Relaxed surfaces of NiB4 (R-3m)

Miller indices refer to the conventional cell with roughly a = 2.9 Å, c = 15.2 Å. A slab's termination, or an adsorbate's site, needn't be the most stable one. Unless it was free, the lattice is the bulk crystal's, which may come from another functional.

A (10-11) slab with B2Ni beyond the crystal's formula (22 B and 6 Ni atoms), relaxed in r2SCAN:
28
Lattice="2.9034 0 0 -1.4517 5.0527 0 0 0 27.063" pbc="T T F"
B 0 2.146 7.314
Ni 0 0.086 7.493
B 1.452 1.362 7.637
B 1.452 3.029 7.717
B 1.452 4.064 9.144
B 1.452 2.437 9.512
Ni 1.452 0.388 9.783
B 0 3.432 10.171
B 0 1.765 10.422
B 0 4.544 11.658
B 0 2.876 11.947
Ni 0 0.829 12.314
B 1.452 3.852 12.63
B 1.452 2.209 12.905
B 1.452 4.929 14.158
B 1.452 3.286 14.433
Ni 1.452 1.256 14.749
B 0 4.262 15.116
B 0 2.594 15.405
B 1.452 0.321 16.641
B 0 3.706 16.892
Ni 0 1.697 17.28
B 1.452 4.701 17.551
B 1.452 3.074 17.919
B 1.452 4.109 19.346
B 0 0.723 19.427
Ni 1.452 1.999 19.57
B 0 4.992 19.749

A (10-11) slab with B2Ni beyond the crystal's formula (38 B and 10 Ni atoms), relaxed in r2SCAN:
48
Lattice="5.2571 0 0 1.6034 5.5809 0 0 0 25.1396" pbc="T T F"
B 5.151 4.551 7.053
B 3.605 4.996 7.327
B 2.796 2.201 7.562
Ni 1.579 5.462 7.671
Ni 0.854 2.884 7.771
B 3.264 0.541 7.932
B 1.63 1.026 7.935
B 4.113 3.354 7.937
B 2.536 3.813 8.08
B 4.301 0.284 9.407
B 5.09 3.056 9.458
B 2.752 0.724 9.794
B 3.538 3.515 9.799
Ni 0.776 1.292 9.972
Ni 1.588 4.074 10.062
B 4.893 4.641 10.444
B 4.084 1.839 10.461
B 2.488 2.296 10.705
B 3.285 5.113 10.682
B 5.155 1.541 11.921
B 5.944 4.332 11.935
B 3.559 1.996 12.231
B 4.354 4.793 12.23
Ni 1.603 2.56 12.57
Ni 2.405 5.351 12.57
B 4.109 0.328 12.909
B 4.905 3.124 12.909
B 2.52 0.788 13.205
B 3.309 3.579 13.218
B 5.976 2.824 14.435
B 5.179 0.007 14.458
B 3.571 0.479 14.695
B 4.38 3.281 14.679
Ni 1.618 1.047 15.077
Ni 2.43 3.828 15.168
B 4.926 1.605 15.34
B 5.712 4.396 15.346
B 3.374 2.065 15.681
B 4.163 4.836 15.733
B 0.671 1.307 17.06
B 4.351 1.766 17.203
B 1.577 4.095 17.204
B 5.2 4.579 17.208
Ni 2.353 2.236 17.369
Ni 3.232 5.24 17.469
B 5.668 2.919 17.577
B 4.859 0.124 17.812
B 3.313 0.569 18.087

A (10-11) slab (40 B and 10 Ni atoms), relaxed in r2SCAN:
50
Lattice="5.2571 0 0 1.6034 5.5809 0 0 0 27.6159" pbc="T T F"
B 3.353 0.543 8.164
B 4.445 1.817 8.281
B 2.396 3.867 8.448
B 5.314 4.48 8.39
B 2.816 2.2 8.482
B 3.664 5.002 8.468
Ni 5.267 0.097 8.944
Ni 0.818 2.719 8.908
B 4.104 3.358 9.171
B 2.065 0.915 9.432
B 4.3 0.283 10.696
B 5.091 3.066 10.7
B 2.714 0.739 11.04
B 3.564 3.504 11.039
Ni 0.744 1.279 11.245
Ni 1.573 4.104 11.237
B 4.062 1.859 11.683
B 4.874 4.641 11.681
B 2.47 2.319 11.931
B 3.282 5.096 11.924
B 5.138 1.537 13.147
B 5.952 4.337 13.157
B 3.55 2.011 13.475
B 4.354 4.783 13.472
Ni 1.603 2.56 13.808
Ni 2.405 5.351 13.808
B 4.11 0.337 14.144
B 4.914 3.11 14.141
B 2.512 0.783 14.459
B 3.326 3.583 14.469
B 5.182 0.025 15.692
B 5.994 2.801 15.685
B 3.59 0.48 15.934
B 4.402 3.262 15.933
Ni 1.634 1.017 16.379
Ni 2.462 3.841 16.371
B 4.9 1.616 16.577
B 5.75 4.381 16.576
B 3.373 2.054 16.916
B 4.164 4.837 16.92
B 6.399 4.205 18.184
B 4.36 1.762 18.445
Ni 2.389 2.402 18.708
Ni 3.197 5.024 18.672
B 4.8 0.118 19.148
B 5.648 2.92 19.134
B 3.15 0.641 19.226
B 0.811 1.254 19.168
B 4.019 3.304 19.335
B 5.111 4.577 19.451

A (10-11) slab (12 B and 3 Ni atoms), relaxed in RPBE:
15
Lattice="2.923 0 0 -1.4615 5.1288 0 0 0 20.2208" pbc="T T F"
B 0 3.719 7.011
B 0 2.106 7.347
Ni 1.462 5.096 7.591
B 1.462 3.057 7.906
B 1.462 1.37 8.141
B 1.462 4.146 9.468
B 1.462 2.481 9.815
Ni 1.462 0.416 10.11
B 0 3.481 10.406
B 0 1.816 10.753
B 0 4.592 12.08
B 0 2.904 12.315
Ni 0 0.866 12.63
B 1.462 3.856 12.874
B 1.462 2.243 13.21

A (10-11) slab with H added as an adsorbate (24 B, 1 H and 6 Ni atoms), relaxed in RPBE with the first 16 atoms held:
31
Lattice="1.4615 5.1288 0 -5.846 0 0 0 0 20.2208" pbc="T T F"
B -2.923 3.719 5.761
B 0 3.719 5.761
B -2.923 2.106 6.097
B 0 2.106 6.097
Ni -4.385 5.096 6.341
Ni -1.462 5.096 6.341
B -4.385 3.057 6.656
B -1.462 3.057 6.656
B -4.385 1.37 6.891
B -1.462 1.37 6.891
B -4.385 4.146 8.218
B -1.462 4.146 8.218
B -4.385 2.481 8.565
B -1.462 2.481 8.565
Ni -4.385 0.416 8.86
Ni -1.462 0.416 8.86
B -2.925 3.484 9.194
B 0.003 3.479 9.188
B -2.92 1.819 9.502
B -0.003 1.812 9.484
B -0.028 4.569 10.81
B -2.906 4.638 10.88
B -2.922 2.912 11.004
B -0.004 2.897 10.994
Ni -2.831 0.866 11.426
Ni -0.113 0.874 11.385
B -4.381 3.861 11.616
B -1.472 3.882 11.69
B -4.385 2.22 11.9
B -1.471 2.297 12.042
H -4.398 3.298 12.839

A (10-11) slab with OH added as an adsorbate (24 B, 1 H, 6 Ni and 1 O atoms), relaxed in RPBE with the first 16 atoms held:
32
Lattice="1.4615 5.1288 0 -5.846 0 0 0 0 20.2208" pbc="T T F"
B -2.923 3.719 5.761
B 0 3.719 5.761
B -2.923 2.106 6.097
B 0 2.106 6.097
Ni -4.385 5.096 6.341
Ni -1.462 5.096 6.341
B -4.385 3.057 6.656
B -1.462 3.057 6.656
B -4.385 1.37 6.891
B -1.462 1.37 6.891
B -4.385 4.146 8.218
B -1.462 4.146 8.218
B -4.385 2.481 8.565
B -1.462 2.481 8.565
Ni -4.385 0.416 8.86
Ni -1.462 0.416 8.86
B -2.926 3.478 9.116
B 0.003 3.45 9.135
B -2.925 1.8 9.47
B 0.021 1.838 9.505
B -2.981 4.251 10.76
B -0.056 2.885 11.051
Ni -3.03 0.809 11.245
Ni 0.046 0.793 11.289
B -1.472 2.048 11.726
B -4.391 3.8 11.694
B -1.506 3.774 11.682
B -2.985 2.818 11.824
B -0.026 4.602 11.762
B -4.49 2.086 12.437
O -4.697 1.904 13.801
H -5.271 1.151 14.016

A (10-11) slab with OH added as an adsorbate (24 B, 1 H, 6 Ni and 1 O atoms), relaxed in RPBE with the first 16 atoms held:
32
Lattice="1.4615 5.1288 0 -5.846 0 0 0 0 20.2208" pbc="T T F"
B -2.923 3.719 5.761
B 0 3.719 5.761
B -2.923 2.106 6.097
B 0 2.106 6.097
Ni -4.385 5.096 6.341
Ni -1.462 5.096 6.341
B -4.385 3.057 6.656
B -1.462 3.057 6.656
B -4.385 1.37 6.891
B -1.462 1.37 6.891
B -4.385 4.146 8.218
B -1.462 4.146 8.218
B -4.385 2.481 8.565
B -1.462 2.481 8.565
Ni -4.385 0.416 8.86
Ni -1.462 0.416 8.86
B -2.919 3.475 9.186
B -0.003 3.48 9.214
B -2.922 1.806 9.441
B 0.001 1.819 9.495
B -2.936 4.534 10.803
B 0.014 4.637 10.917
B -2.919 2.879 10.958
B 0.001 2.898 11.035
Ni -3.055 0.883 11.308
Ni 0.121 0.854 11.39
B -1.46 3.872 11.65
B -4.38 3.88 11.714
B -1.47 2.14 11.931
B -4.378 2.294 12.043
O -1.511 3.21 13.096
H -2.439 3.276 13.429

A (10-11) slab (24 B and 6 Ni atoms), relaxed in RPBE with the first 16 atoms held:
30
Lattice="1.4615 5.1288 0 -5.846 0 0 0 0 20.2208" pbc="T T F"
B -2.923 3.719 5.761
B 0 3.719 5.761
B -2.923 2.106 6.097
B 0 2.106 6.097
Ni -4.385 5.096 6.341
Ni -1.462 5.096 6.341
B -4.385 3.057 6.656
B -1.462 3.057 6.656
B -4.385 1.37 6.891
B -1.462 1.37 6.891
B -4.385 4.146 8.218
B -1.462 4.146 8.218
B -4.385 2.481 8.565
B -1.462 2.481 8.565
Ni -4.385 0.416 8.86
Ni -1.462 0.416 8.86
B 0.003 3.441 9.14
B -2.923 3.486 9.152
B -2.924 1.793 9.448
B 0.002 1.828 9.475
B -2.92 4.243 10.768
B -0.009 2.892 11.031
Ni -3.03 0.844 11.274
Ni 0.066 0.79 11.324
B -4.375 3.834 11.711
B -1.469 3.791 11.725
B -1.428 2.042 11.804
B -0.021 4.682 11.798
B -4.458 2.146 11.919
B -2.918 2.848 11.992

A (10-11) slab with H added as an adsorbate (24 B, 1 H and 6 Ni atoms), relaxed in RPBE with the first 16 atoms held:
31
Lattice="1.4615 5.1288 0 -5.846 0 0 0 0 20.2208" pbc="T T F"
B -2.923 3.719 5.761
B 0 3.719 5.761
B -2.923 2.106 6.097
B 0 2.106 6.097
Ni -4.385 5.096 6.341
Ni -1.462 5.096 6.341
B -4.385 3.057 6.656
B -1.462 3.057 6.656
B -4.385 1.37 6.891
B -1.462 1.37 6.891
B -4.385 4.146 8.218
B -1.462 4.146 8.218
B -4.385 2.481 8.565
B -1.462 2.481 8.565
Ni -4.385 0.416 8.86
Ni -1.462 0.416 8.86
B -2.914 3.472 9.166
B -0.011 3.48 9.173
B -2.924 1.807 9.491
B -0.001 1.815 9.49
B -2.921 4.55 10.804
B -0.007 4.608 10.843
B -2.923 2.887 11.106
B 0 2.898 11.107
Ni 0.082 0.836 11.3
Ni -3.015 0.859 11.323
B -4.396 3.85 11.642
B -1.456 3.876 11.57
B -4.395 2.239 11.95
B -1.455 2.268 12.091
H -1.467 2.035 13.271

A (10-11) slab (24 B and 6 Ni atoms), relaxed in RPBE with the first 16 atoms held:
30
Lattice="1.4615 5.1288 0 -5.846 0 0 0 0 20.2208" pbc="T T F"
B -2.923 3.719 5.761
B 0 3.719 5.761
B -2.923 2.106 6.097
B 0 2.106 6.097
Ni -4.385 5.096 6.341
Ni -1.462 5.096 6.341
B -4.385 3.057 6.656
B -1.462 3.057 6.656
B -4.385 1.37 6.891
B -1.462 1.37 6.891
B -4.385 4.146 8.218
B -1.462 4.146 8.218
B -4.385 2.481 8.565
B -1.462 2.481 8.565
Ni -4.385 0.416 8.86
Ni -1.462 0.416 8.86
B -2.922 3.477 9.159
B 0 3.485 9.162
B -2.921 1.809 9.502
B -0.001 1.823 9.508
B -2.923 4.551 10.797
B -0.001 4.627 10.876
B -2.912 2.889 11.065
B -0.009 2.909 11.063
Ni -3.02 0.864 11.387
Ni 0.093 0.857 11.381
B -1.459 3.833 11.607
B -4.391 3.869 11.652
B -1.454 2.2 11.903
B -4.392 2.274 12.014
